Relaxed structures: Fm-3m BaS(100) on Pnma Cs2S(001)

7 cells of BaS(100) on 3 of Cs2S(001), with [01-3] along [1-10]; the film is strained by +0.2% and −4.9% in the plane and +1.1% along its normal. The learned potential PET-MAD placed the film on the substrate, for up to three pairs of terminations. DFT then relaxed up to 6 Å on each side of the interface, with the rest of the substrate held and the rest of the film rigid, and the same atoms of each slab alone.

The interface (42 Ba, 48 Cs and 66 S atoms), relaxed in r2SCAN+rVV10:
156
Lattice="5.354 8.469 0 -10.7079 8.469 0 0 0 51.2" pbc="T T F"
Cs -9.367 8.796 6.512
Cs -4.014 8.796 6.512
Cs 1.34 8.796 6.512
S -1.34 2.082 7.434
Cs -6.69 5.472 7.373
Cs -1.336 5.472 7.373
S -6.694 10.551 7.434
S -1.34 10.551 7.434
Cs -6.69 13.941 7.373
Cs 1.339 3.072 9.223
Cs -4.015 11.541 9.223
Cs 1.339 11.541 9.223
S -4.019 6.48 9.402
S 1.335 6.48 9.402
S -4.019 14.949 9.402
Cs -6.687 8.662 10.246
Cs -1.333 8.662 10.246
Cs 4.021 8.662 10.246
Cs -1.339 4.454 11.771
Cs -6.692 12.923 11.771
Cs -1.338 12.923 11.771
S 1.339 2.183 12.435
S -4.016 10.652 12.435
S 1.339 10.652 12.435
Cs -4.016 7.213 12.836
Cs 1.339 7.213 12.836
Cs -4.016 15.682 12.836
Cs -1.339 1.256 14.353
Cs -6.692 9.725 14.353
Cs -1.339 9.725 14.353
S -6.692 6.286 14.754
S -1.339 6.286 14.754
S -6.692 14.755 14.754
Cs -4.016 4.015 15.418
Cs 1.339 4.015 15.418
Cs -4.016 12.484 15.418
Cs -9.369 8.25 16.979
Cs -4.016 8.25 16.979
Cs 1.339 8.25 16.979
S -1.339 2.051 17.642
S -6.692 10.52 17.642
S -1.339 10.52 17.642
Cs -6.692 5.49 18.043
Cs -1.339 5.49 18.043
Cs -6.692 13.959 18.043
Cs 1.339 2.979 19.56
Cs -4.016 11.448 19.56
Cs 1.339 11.448 19.56
S -4.015 6.418 19.962
S 1.339 6.418 19.962
S -4.016 14.887 19.962
Cs -6.692 8.688 20.625
Cs -1.339 8.688 20.625
Cs 4.016 8.688 20.625
Cs -1.324 4.451 22.093
Cs -1.327 12.909 22.144
Cs -6.628 12.966 22.156
S -9.252 10.631 22.781
S 1.298 10.641 22.849
S -3.927 10.638 22.932
Cs -3.943 7.289 23.249
Cs 1.264 7.331 23.226
Cs -4.023 15.843 23.251
Cs -1.306 1.471 24.844
Cs -6.562 9.706 25.008
S -6.663 6.352 25.08
S 3.921 6.515 25.112
S -1.31 6.07 25.183
Cs -1.22 9.599 25.177
Cs 1.521 4.258 25.395
Cs -3.985 12.924 25.534
Cs -4.048 4.293 25.576
Ba 3.127 7.366 28.126
S -1.553 2.059 28.345
Ba -0.842 5.185 28.312
Ba -6.873 6.284 28.252
S -2.316 11.631 28.432
S 0.032 8.155 28.604
S -6.13 9.353 28.552
S 2.244 4.376 28.696
Ba -3.083 8.604 28.658
S -4.55 15.299 28.702
S -3.879 5.617 28.779
Ba -9.229 9.844 28.77
Ba 0.76 11.071 28.88
Ba -5.416 12.335 28.855
Ba -1.541 2.016 31.75
Ba 2.24 4.494 31.823
S -0.805 5.031 31.776
S -6.902 6.244 31.806
S 3.069 7.482 31.773
Ba 0.02 8.013 31.781
S -3.06 8.699 31.782
Ba -6.141 9.229 31.811
S -9.192 9.895 31.838
Ba -2.304 11.727 31.794
Ba -4.604 15.326 31.829
Ba -3.842 5.665 31.86
S 0.746 11.077 31.895
S -5.378 12.275 31.879
S -1.544 2.018 35.039
S 2.28 4.438 35.039
Ba -0.779 5.043 35.039
S -3.839 5.648 35.039
Ba -6.898 6.252 35.039
Ba 3.045 7.462 35.039
S -0.014 8.067 35.039
Ba -3.074 8.672 35.039
S -6.133 9.277 35.039
Ba -9.193 9.882 35.039
Ba 0.751 11.092 35.039
S -2.309 11.697 35.039
Ba -5.368 12.302 35.039
S -4.604 15.326 35.039
Ba -1.544 2.018 38.267
Ba 2.28 4.438 38.267
S -0.779 5.043 38.267
Ba -3.839 5.648 38.267
S -6.898 6.252 38.267
S 3.045 7.462 38.267
Ba -0.014 8.067 38.267
S -3.074 8.672 38.267
Ba -6.133 9.277 38.267
S -9.193 9.882 38.267
S 0.751 11.092 38.267
Ba -2.309 11.697 38.267
S -5.368 12.302 38.267
Ba -4.604 15.326 38.267
S -1.541 2.021 41.509
S 2.283 4.44 41.509
Ba -0.776 5.044 41.5
S -3.836 5.65 41.509
Ba -6.894 6.254 41.5
Ba 3.049 7.463 41.5
S -0.011 8.07 41.509
Ba -3.07 8.673 41.5
S -6.13 9.28 41.509
Ba -9.189 9.883 41.5
Ba 0.754 11.093 41.5
S -2.306 11.699 41.509
Ba -5.365 12.303 41.5
S -4.6 15.329 41.509
Ba -1.54 2.012 44.674
Ba 2.285 4.432 44.674
S -0.773 5.039 44.655
Ba -3.834 5.642 44.674
S -6.892 6.249 44.655
S 3.051 7.459 44.655
Ba -0.01 8.061 44.674
S -3.067 8.669 44.655
Ba -6.129 9.271 44.674
S -9.186 9.879 44.655
S 0.757 11.088 44.655
Ba -2.304 11.691 44.674
S -5.362 12.298 44.655
Ba -4.599 15.321 44.674

The strained slab of Fm-3m BaS(100) alone (42 Ba and 42 S atoms), relaxed in r2SCAN+rVV10:
84
Lattice="5.354 8.469 0 -10.7079 8.469 0 0 0 30.24" pbc="T T F"
S -1.534 2.014 7.116
S 2.29 4.435 7.117
Ba -0.771 5.036 7.1
S -3.829 5.645 7.116
Ba -6.89 6.247 7.1
Ba 3.053 7.457 7.099
S -0.003 8.064 7.116
Ba -3.064 8.667 7.097
S -6.122 9.275 7.116
Ba -9.183 9.877 7.102
Ba 0.759 11.088 7.104
S -2.299 11.693 7.116
Ba -5.359 12.296 7.101
S -4.593 15.324 7.116
Ba -1.539 2.018 10.273
Ba 2.285 4.438 10.27
S -0.775 5.044 10.266
Ba -3.834 5.649 10.268
S -6.894 6.254 10.265
S 3.049 7.464 10.265
Ba -0.01 8.068 10.27
S -3.07 8.675 10.266
Ba -6.128 9.277 10.272
S -9.188 9.884 10.265
S 0.755 11.095 10.265
Ba -2.304 11.697 10.273
S -5.364 12.303 10.264
Ba -4.599 15.327 10.268
S -1.541 2.019 13.508
S 2.284 4.439 13.508
Ba -0.776 5.044 13.508
S -3.835 5.649 13.508
Ba -6.895 6.254 13.508
Ba 3.049 7.464 13.508
S -0.011 8.068 13.508
Ba -3.07 8.673 13.508
S -6.13 9.278 13.508
Ba -9.189 9.883 13.508
Ba 0.754 11.093 13.508
S -2.305 11.698 13.508
Ba -5.365 12.303 13.508
S -4.6 15.328 13.508
Ba -1.541 2.019 16.736
Ba 2.284 4.439 16.736
S -0.776 5.044 16.736
Ba -3.835 5.649 16.736
S -6.895 6.254 16.736
S 3.049 7.464 16.736
Ba -0.011 8.068 16.736
S -3.07 8.673 16.736
Ba -6.13 9.278 16.736
S -9.189 9.883 16.736
S 0.754 11.093 16.736
Ba -2.305 11.698 16.736
S -5.365 12.303 16.736
Ba -4.6 15.328 16.736
S -1.538 2.022 19.978
S 2.287 4.442 19.978
Ba -0.772 5.045 19.969
S -3.832 5.651 19.978
Ba -6.891 6.255 19.969
Ba 3.052 7.465 19.969
S -0.008 8.071 19.978
Ba -3.067 8.674 19.969
S -6.127 9.281 19.978
Ba -9.186 9.884 19.969
Ba 0.758 11.094 19.969
S -2.302 11.701 19.978
Ba -5.361 12.304 19.969
S -4.597 15.33 19.978
Ba -1.536 2.013 23.143
Ba 2.288 4.433 23.143
S -0.769 5.04 23.124
Ba -3.831 5.643 23.143
S -6.888 6.25 23.124
S 3.055 7.46 23.124
Ba -0.006 8.063 23.143
S -3.064 8.67 23.124
Ba -6.125 9.272 23.143
S -9.183 9.88 23.124
S 0.76 11.09 23.124
Ba -2.301 11.692 23.143
S -5.359 12.3 23.124
Ba -4.595 15.322 23.143
